Relaxed structures from a DFT study of Sb on In's site at the intrinsic stacking fault on (111) in InSb (F-43m)

They can include metastable forms, forms that only their symmetry keeps from distorting, and reference structures, such as a clean host or a free molecule. Many lattices were held, and may come from another functional. Learned potentials proposed many of the starting structures, and made any amorphous part.

A periodic cell with the fault and a point defect at one site (59 In and 61 Sb atoms), relaxed in r2SCAN:
120
Lattice="13.928 -8.0413 0 0 16.0826 0 0 0 18.9736" pbc="T T T"
In 9.291 -0.003 0.006
In 13.914 8.038 0.006
In 4.639 8.055 0.007
Sb 11.599 -4.017 2.825
Sb 4.638 0.009 2.829
Sb 9.284 0 2.843
Sb 13.92 0.004 2.825
Sb 2.322 4.02 2.829
Sb 6.953 4.02 2.83
Sb 11.605 4.025 2.824
Sb 4.638 8.049 2.843
Sb 9.283 8.045 2.825
Sb 13.919 8.042 2.842
Sb 2.317 12.061 2.824
Sb 6.96 12.061 2.825
In 9.281 -5.359 3.774
In 13.921 -5.352 3.764
In 6.955 -1.342 3.764
In 11.606 -1.34 3.779
In 4.638 2.683 3.796
In 9.284 2.689 3.764
In 13.924 2.683 3.774
In 2.311 6.702 3.764
In 6.965 6.703 3.764
In 11.598 6.701 3.778
In 4.638 10.73 3.779
In 2.321 14.74 3.763
Sb 9.28 -5.359 6.616
Sb 13.912 -5.351 6.604
Sb 6.959 -1.353 6.604
Sb 11.605 -1.339 6.62
Sb 4.638 2.683 6.642
Sb 9.292 2.691 6.604
Sb 13.923 2.682 6.616
Sb 2.304 6.71 6.605
Sb 6.972 6.709 6.604
Sb 11.601 6.702 6.619
Sb 4.639 10.727 6.62
Sb 2.318 14.73 6.604
In 2.292 1.328 7.533
In 6.984 1.328 7.532
In 4.638 5.391 7.534
In 11.601 -6.699 7.565
In 4.638 -2.678 7.57
In 9.283 -2.679 7.565
In 13.925 -2.679 7.57
In 11.602 1.342 7.565
In 9.282 5.364 7.57
In 13.923 5.362 7.565
In 2.317 9.386 7.564
In 6.96 9.384 7.565
Sb 4.638 -2.677 10.424
Sb 9.296 -2.692 10.418
Sb 13.924 -2.679 10.423
Sb 2.196 1.272 10.374
Sb 7.078 1.274 10.375
Sb 11.621 1.335 10.418
Sb 9.279 5.362 10.423
Sb 13.908 5.351 10.418
Sb 4.638 5.501 10.376
Sb 2.313 9.403 10.417
Sb 6.962 9.403 10.418
Sb 11.585 9.375 10.418
In 9.283 -5.36 11.374
In 13.883 -5.356 11.38
In 6.977 -1.374 11.379
In 11.601 -1.339 11.373
Sb 4.637 2.682 11.358
In 9.32 2.684 11.379
In 13.924 2.683 11.374
In 2.294 6.736 11.38
In 6.982 6.737 11.379
In 11.6 6.701 11.374
In 4.637 10.724 11.374
In 2.299 14.709 11.379
Sb 9.28 -5.358 14.231
Sb 13.919 -5.358 14.23
Sb 6.961 -1.341 14.23
Sb 11.603 -1.338 14.228
Sb 9.284 2.684 14.23
Sb 13.922 2.683 14.23
Sb 2.313 6.708 14.23
Sb 6.964 6.706 14.23
Sb 11.603 6.704 14.229
Sb 4.638 10.724 14.229
Sb 2.317 14.74 14.23
Sb 4.637 2.685 14.363
In 9.284 -2.678 15.177
In 13.923 -2.678 15.178
In 2.293 1.328 15.196
In 6.982 1.33 15.197
In 11.603 1.342 15.176
In 4.638 5.394 15.197
In 9.285 5.365 15.178
In 13.922 5.362 15.176
In 2.316 9.388 15.177
In 6.96 9.385 15.176
In 11.598 9.384 15.177
In 4.639 13.402 15.178
Sb 4.638 -2.676 18.02
Sb 9.282 -2.678 18.019
Sb 13.924 -2.678 18.02
Sb 2.305 1.336 18.033
Sb 6.972 1.336 18.034
Sb 11.602 1.341 18.018
Sb 4.638 5.378 18.034
Sb 9.279 5.362 18.02
Sb 13.922 5.364 18.018
Sb 2.318 9.384 18.019
Sb 6.958 9.385 18.018
Sb 11.602 9.382 18.019
In 6.96 -4.018 18.959
In 11.601 -4.019 18.959
In 4.639 0.006 18.962
In 13.924 0.005 18.96
In 2.319 4.022 18.962
In 6.957 4.022 18.963
In 11.603 4.023 18.958
In 9.281 8.045 18.959
In 2.316 12.064 18.959

A periodic cell with the fault and a point defect at one site (59 In and 61 Sb atoms), relaxed in r2SCAN:
120
Lattice="13.928 -8.0413 0 0 16.0826 0 0 0 18.9736" pbc="T T T"
Sb 6.968 -4.024 2.83
Sb 11.595 -4.013 2.806
Sb 4.65 -0.004 2.826
Sb 9.29 -0.001 2.829
Sb 2.325 4.024 2.828
Sb 6.982 4.027 2.806
Sb 11.61 4.017 2.83
Sb 0.001 8.04 2.83
Sb 4.647 8.04 2.83
Sb 9.287 8.041 2.83
Sb 2.325 12.043 2.807
Sb -0.001 16.079 2.828
In 13.916 -5.353 3.734
In 4.661 2.687 3.735
In 2.326 14.724 3.735
In 9.29 -5.362 3.774
In 6.971 -1.345 3.772
In 11.609 -1.342 3.773
In 9.289 2.679 3.772
In 2.324 6.705 3.773
In 6.968 6.699 3.773
In 11.605 6.697 3.772
In 0.005 10.72 3.774
In 4.647 10.72 3.772
Sb 13.823 -5.302 6.569
Sb 6.967 -1.343 6.616
Sb 11.595 -1.33 6.615
Sb 4.756 2.741 6.57
Sb 9.303 2.688 6.614
Sb 2.324 6.698 6.617
Sb 6.982 6.709 6.615
Sb 11.611 6.699 6.616
Sb 0.003 10.703 6.615
Sb 4.646 10.703 6.614
Sb 9.272 10.728 6.615
Sb 2.324 14.619 6.57
In 9.289 -2.681 7.571
In 13.915 -2.651 7.572
Sb 2.325 1.34 7.571
In 7.004 1.333 7.572
In 11.608 1.341 7.566
In 13.91 5.33 7.574
In 4.66 5.392 7.572
In 9.29 5.361 7.573
In 2.325 9.378 7.572
In 6.965 9.38 7.566
In 11.573 9.376 7.573
In 4.666 13.372 7.573
Sb 11.612 -6.703 10.424
Sb 9.287 -2.683 10.425
Sb 6.969 1.339 10.423
Sb 11.612 1.336 10.421
Sb 0.003 5.358 10.423
Sb 4.645 5.36 10.424
Sb 9.287 5.357 10.426
Sb 2.325 9.381 10.426
Sb 6.97 9.378 10.421
Sb 0.001 13.4 10.425
Sb 4.647 13.397 10.424
Sb 2.327 1.335 10.576
In 13.912 -5.352 11.406
In 6.966 -1.341 11.374
In 11.609 -1.343 11.374
In 4.669 2.691 11.404
In 9.293 2.674 11.376
In 2.323 6.7 11.374
In 6.965 6.7 11.375
In 11.606 6.699 11.374
In 0.001 10.72 11.375
In 4.65 10.716 11.375
In 9.289 10.718 11.375
In 2.324 14.71 11.406
Sb 9.286 -5.362 14.229
Sb 6.962 -1.339 14.226
Sb 11.609 -1.34 14.228
Sb 9.291 2.68 14.229
Sb 2.324 6.692 14.226
Sb 6.97 6.701 14.229
Sb 11.617 6.703 14.227
Sb 0.003 10.716 14.229
Sb 4.646 10.717 14.229
Sb 13.919 -5.356 14.255
Sb 4.659 2.686 14.253
Sb 2.325 14.727 14.255
In 9.284 -2.678 15.164
In 2.326 1.34 15.164
In 6.978 1.336 15.186
In 11.609 1.339 15.174
In 0 5.368 15.186
In 4.65 5.369 15.185
In 9.296 5.364 15.166
In 13.926 5.35 15.185
In 2.325 9.372 15.166
In 6.967 9.379 15.175
In 11.599 9.378 15.187
In 4.653 13.392 15.186
Sb 4.651 -2.684 18.023
Sb 9.28 -2.678 18.005
Sb 2.325 1.338 18.012
Sb 6.971 1.336 18.023
Sb 11.61 1.338 18.017
Sb 0.005 5.363 18.024
Sb 4.644 5.364 18.023
Sb 9.296 5.363 18.007
Sb 13.926 5.358 18.023
Sb 2.324 9.372 18.007
Sb 6.968 9.379 18.017
Sb 11.608 9.377 18.024
In 11.599 -4.016 18.943
In 6.976 4.025 18.943
In 2.324 12.05 18.944
In 6.97 -4.025 18.964
In 0.006 -0.001 18.961
In 4.646 -0.001 18.959
In 9.291 -0.003 18.963
In 2.325 4.017 18.961
In 11.608 4.017 18.964
In 0.004 8.042 18.964
In 4.646 8.043 18.964
In 9.287 8.038 18.964

A periodic cell with the fault and a point defect at one site (59 In and 61 Sb atoms), relaxed in r2SCAN:
120
Lattice="13.928 -8.0413 0 0 16.0826 0 0 0 18.9736" pbc="T T T"
In 4.664 -0.013 0.005
In 2.323 4.041 0.004
In 13.913 8.03 0.003
Sb 11.612 -4.024 2.835
Sb 4.65 -0.005 2.843
Sb 9.289 -0.002 2.83
Sb 2.324 4.025 2.843
Sb 6.965 4.018 2.835
Sb 11.609 4.018 2.83
Sb 0.001 8.04 2.83
Sb 4.646 8.04 2.83
Sb 9.287 8.04 2.83
Sb 13.926 8.036 2.842
Sb 2.324 12.062 2.834
Sb 6.967 12.059 2.83
In 9.288 -5.362 3.774
In 2.324 -1.34 3.783
In 6.975 -1.347 3.78
In 11.609 -1.342 3.774
In 0.006 2.677 3.783
In 4.644 2.677 3.783
In 9.289 2.678 3.774
In 2.324 6.709 3.78
In 6.967 6.7 3.774
In 11.601 6.695 3.779
In 0.003 10.719 3.774
In 4.646 10.719 3.774
Sb 9.287 -5.363 6.616
Sb 2.323 -1.337 6.627
Sb 6.974 -1.347 6.617
Sb 11.609 -1.342 6.616
Sb 0.007 2.675 6.628
Sb 4.641 2.676 6.627
Sb 9.288 2.679 6.616
Sb 2.324 6.708 6.617
Sb 6.968 6.699 6.616
Sb 11.602 6.695 6.616
Sb 0.002 10.718 6.616
Sb 4.645 10.719 6.616
In 4.649 -2.683 7.558
In 9.293 -2.684 7.571
In 2.325 1.339 7.601
In 6.969 1.334 7.559
In 11.608 1.339 7.566
In 0.004 5.362 7.559
In 4.644 5.363 7.558
In 9.285 5.357 7.571
In 2.325 9.384 7.571
In 6.967 9.379 7.566
In 11.606 9.377 7.559
In -0.001 13.398 7.558
Sb 4.656 -2.689 10.41
Sb 9.29 -2.685 10.425
Sb 6.978 1.331 10.41
Sb 11.61 1.338 10.42
Sb 0.003 5.372 10.411
Sb 4.644 5.373 10.41
Sb 9.283 5.356 10.424
Sb 13.917 5.353 10.41
Sb 2.323 9.383 10.425
Sb 6.967 9.38 10.42
Sb 11.598 9.371 10.411
Sb 2.324 1.338 10.46
In 4.672 2.694 11.349
In 2.323 14.709 11.349
In 13.903 -5.348 11.35
In 6.968 -1.344 11.372
In 11.607 -1.341 11.372
In 9.29 2.676 11.373
In 2.323 6.702 11.372
In 6.965 6.702 11.373
In 11.604 6.696 11.372
In -0.001 10.72 11.373
In 4.646 10.717 11.372
In 9.286 10.718 11.373
Sb 13.796 -5.285 14.19
Sb 6.968 -1.343 14.227
Sb 11.593 -1.326 14.223
Sb 9.307 2.686 14.224
Sb 13.926 2.656 14.225
Sb 4.782 2.758 14.188
Sb 2.324 6.701 14.227
Sb 6.983 6.712 14.224
Sb 11.608 6.699 14.227
Sb 4.651 10.699 14.223
Sb 9.267 10.727 14.225
Sb 2.323 14.583 14.188
Sb 2.324 1.339 15.125
In 9.29 -2.682 15.174
In 13.914 -2.639 15.182
In 7.011 1.331 15.182
In 11.607 1.339 15.173
In 13.901 5.322 15.182
In 4.662 5.402 15.183
In 9.288 5.359 15.175
In 2.326 9.382 15.174
In 6.966 9.378 15.173
In 11.563 9.373 15.182
In 4.674 13.364 15.182
Sb 11.605 -6.7 18.022
Sb 9.286 -2.681 18.018
Sb 13.925 -2.679 18.022
Sb 6.971 1.342 18.022
Sb 11.609 1.338 18.016
Sb 4.649 5.362 18.023
Sb 9.289 5.36 18.018
Sb 2.324 9.378 18.017
Sb 6.966 9.379 18.016
Sb 0.002 13.396 18.022
Sb 4.645 13.394 18.022
Sb 2.325 1.339 18.096
In 11.605 -4.02 18.969
In 9.291 -0.002 18.965
In 6.97 4.021 18.969
In 11.607 4.016 18.965
In 0.002 8.043 18.965
In 4.647 8.043 18.965
In 9.285 8.039 18.966
In 2.323 12.056 18.968
In 6.969 12.057 18.965

A periodic cell with the fault and a point defect at one site (59 In and 61 Sb atoms), relaxed in r2SCAN:
120
Lattice="13.928 -8.0413 0 0 16.0826 0 0 0 18.9736" pbc="T T T"
Sb 11.582 -4.012 2.827
Sb 4.637 -0.134 2.788
Sb 9.279 -0.001 2.828
Sb 13.906 0.011 2.826
Sb 11.622 4.029 2.826
Sb 2.2 4.084 2.787
Sb 7.079 4.087 2.786
Sb 4.638 8.036 2.829
Sb 13.925 8.041 2.828
Sb 9.299 8.051 2.827
Sb 2.316 12.038 2.827
Sb 6.961 12.039 2.827
In 13.881 -5.365 3.778
In 6.981 -1.375 3.779
In 11.599 -1.339 3.777
Sb 4.639 2.679 3.758
In 9.323 2.675 3.778
In 13.923 2.679 3.77
In 2.298 6.734 3.778
In 6.978 6.735 3.779
In 11.606 6.701 3.778
In 4.639 10.715 3.777
In 9.28 10.719 3.77
In 2.293 14.706 3.779
Sb 13.923 -5.359 6.62
Sb 6.957 -1.346 6.62
Sb 11.6 -1.34 6.62
Sb 9.282 2.683 6.62
Sb 13.924 2.678 6.613
Sb 2.313 6.698 6.62
Sb 6.965 6.697 6.62
Sb 11.606 6.701 6.621
Sb 4.639 10.716 6.62
Sb 9.281 10.719 6.614
Sb 2.319 14.737 6.62
Sb 4.639 2.678 6.733
In 11.601 -6.699 7.568
In 9.28 -2.685 7.567
In 13.92 -2.68 7.573
In 2.296 1.326 7.593
In 6.983 1.325 7.593
In 11.604 1.341 7.567
In 4.639 5.384 7.593
In 9.287 5.362 7.574
In 13.926 5.355 7.567
In 2.315 9.38 7.567
In 6.963 9.378 7.568
In 4.638 13.395 7.573
Sb 9.279 -2.685 10.42
Sb 13.923 -2.682 10.427
Sb 2.308 1.333 10.443
Sb 6.968 1.333 10.443
Sb 11.604 1.34 10.42
Sb 4.639 5.368 10.443
Sb 9.281 5.358 10.428
Sb 13.925 5.357 10.421
Sb 2.314 9.379 10.42
Sb 6.962 9.379 10.421
Sb 11.602 9.381 10.421
Sb 4.638 13.398 10.427
In 13.917 -5.361 11.384
In 6.961 -1.349 11.384
In 11.597 -1.341 11.366
In 4.638 2.678 11.369
In 9.288 2.678 11.384
In 13.923 2.679 11.374
In 2.312 6.703 11.384
In 6.963 6.704 11.384
In 11.605 6.7 11.366
In 4.637 10.714 11.367
In 9.281 10.719 11.375
In 2.315 14.733 11.384
Sb 13.924 -5.361 14.235
Sb 6.96 -1.345 14.235
Sb 11.592 -1.335 14.218
Sb 4.64 2.679 14.227
Sb 9.282 2.681 14.235
Sb 13.925 2.678 14.228
Sb 2.316 6.7 14.235
Sb 6.963 6.699 14.235
Sb 11.615 6.706 14.218
Sb 4.64 10.707 14.219
Sb 9.281 10.72 14.229
Sb 2.319 14.739 14.235
In 11.603 -6.7 15.175
In 9.282 -2.683 15.175
In 13.911 -2.674 15.16
In 2.32 1.34 15.176
In 6.96 1.338 15.176
In 11.603 1.341 15.175
In 4.639 5.359 15.176
In 9.297 5.368 15.16
In 13.926 5.358 15.175
In 2.317 9.38 15.176
In 6.962 9.378 15.176
In 4.639 13.385 15.161
Sb 9.279 -2.684 18.017
Sb 13.902 -2.669 17.994
Sb 2.316 1.338 18.02
Sb 6.961 1.337 18.019
Sb 11.601 1.34 18.017
Sb 4.639 5.36 18.02
Sb 9.303 5.372 17.993
Sb 13.926 5.358 18.017
Sb 2.316 9.378 18.018
Sb 6.961 9.377 18.018
Sb 11.603 9.382 18.018
Sb 4.639 13.375 17.994
In 4.639 -0.026 18.929
In 2.295 4.032 18.928
In 6.983 4.031 18.927
In 11.601 -4.021 18.962
In 9.284 -0.003 18.961
In 13.922 0.001 18.962
In 11.606 4.02 18.962
In 4.639 8.042 18.961
In 9.284 8.041 18.962
In 13.922 8.038 18.961
In 2.317 12.058 18.962
In 6.961 12.057 18.962

A periodic cell with the fault and a point defect at one site (59 In and 61 Sb atoms), relaxed in r2SCAN:
120
Lattice="13.928 -8.0413 0 0 16.0826 0 0 0 18.9736" pbc="T T T"
Sb 6.965 -4.022 2.83
Sb 11.608 -4.026 2.831
Sb 4.644 0.001 2.831
Sb 9.288 -0.002 2.831
Sb 2.327 4.016 2.831
Sb 6.969 4.02 2.83
Sb 11.613 4.019 2.832
Sb 0.003 8.037 2.83
Sb 4.646 8.039 2.831
Sb 9.291 8.042 2.832
Sb 2.32 12.059 2.831
Sb 0.005 -0.002 2.978
In 9.284 -5.361 3.779
In 2.35 -1.357 3.812
In 6.966 -1.341 3.773
In 11.61 -1.344 3.772
In 0.003 2.707 3.811
In 4.649 2.681 3.779
In 9.29 2.679 3.773
In 2.325 6.698 3.773
In 6.969 6.7 3.773
In 11.587 6.686 3.812
In 0.002 10.715 3.779
In 4.644 10.72 3.772
Sb 9.288 -5.363 6.621
Sb 2.338 -1.35 6.645
Sb 6.966 -1.347 6.614
Sb 11.613 -1.341 6.614
Sb 0.003 2.694 6.644
Sb 4.646 2.679 6.621
Sb 9.285 2.681 6.614
Sb 2.32 6.7 6.614
Sb 6.968 6.695 6.614
Sb 11.596 6.691 6.645
Sb 0.002 10.719 6.621
Sb 4.648 10.722 6.614
In 11.61 -6.702 7.572
In 4.656 -2.689 7.587
In 9.291 -2.678 7.56
In 2.326 1.339 7.572
In 6.97 1.333 7.56
In 11.604 1.338 7.56
In 0.002 5.371 7.587
In 4.643 5.364 7.559
In 9.277 5.353 7.587
In 2.33 9.38 7.56
In 6.964 9.375 7.56
In 0.003 13.399 7.571
Sb 11.605 -6.701 10.426
Sb 4.652 -2.688 10.436
Sb 9.288 -2.677 10.413
Sb 2.328 1.34 10.425
Sb 6.971 1.334 10.413
Sb 11.603 1.335 10.413
Sb 0.002 5.367 10.436
Sb 4.645 5.365 10.413
Sb 9.28 5.354 10.437
Sb 2.329 9.376 10.414
Sb 6.961 9.375 10.413
Sb 0.002 13.395 10.425
In 6.97 -1.341 11.377
In 11.605 -1.341 11.377
In 0.002 2.68 11.369
In 4.657 2.686 11.356
In 9.286 2.673 11.377
In 2.327 6.701 11.377
In 6.961 6.7 11.377
In 11.606 6.697 11.369
In 0.001 10.705 11.356
In 4.645 10.714 11.377
In 9.274 10.726 11.356
In 2.326 14.738 11.369
Sb 9.269 -5.351 14.204
Sb 2.328 -1.345 14.224
Sb 6.969 -1.339 14.23
Sb 11.606 -1.342 14.23
Sb 0.003 2.683 14.224
Sb 4.665 2.69 14.204
Sb 9.29 2.675 14.231
Sb 2.328 6.699 14.23
Sb 6.965 6.702 14.231
Sb 11.606 6.697 14.224
Sb 0.003 10.697 14.205
Sb 4.644 10.716 14.23
In 11.592 -6.692 15.13
In 2.343 1.349 15.128
In 0.003 13.38 15.129
In 4.649 -2.685 15.17
In 9.288 -2.681 15.177
In 6.968 1.339 15.177
In 11.61 1.338 15.177
In 0.003 5.363 15.17
In 4.647 5.359 15.177
In 9.285 5.357 15.17
In 2.325 9.378 15.177
In 6.967 9.38 15.177
Sb 4.646 -2.684 18.014
Sb 9.276 -2.673 18.017
Sb 6.98 1.345 18.018
Sb 11.609 1.323 18.018
Sb 2.429 1.398 17.961
Sb 0.003 5.359 18.014
Sb 4.658 5.367 18.018
Sb 9.287 5.358 18.014
Sb 2.325 9.364 18.018
Sb 6.952 9.386 18.018
Sb 11.505 9.438 17.962
Sb 0.002 13.282 17.962
In 6.967 -4.022 18.965
In 11.598 -3.993 18.966
Sb 0.003 -0.001 18.968
In 4.677 -0.008 18.966
In 9.288 -0.002 18.964
In 2.335 4.048 18.966
In 6.967 4.019 18.966
In 11.588 3.994 18.966
In 0.003 8.038 18.965
In 4.645 8.039 18.964
In 9.256 8.033 18.966
In 2.344 12.036 18.966
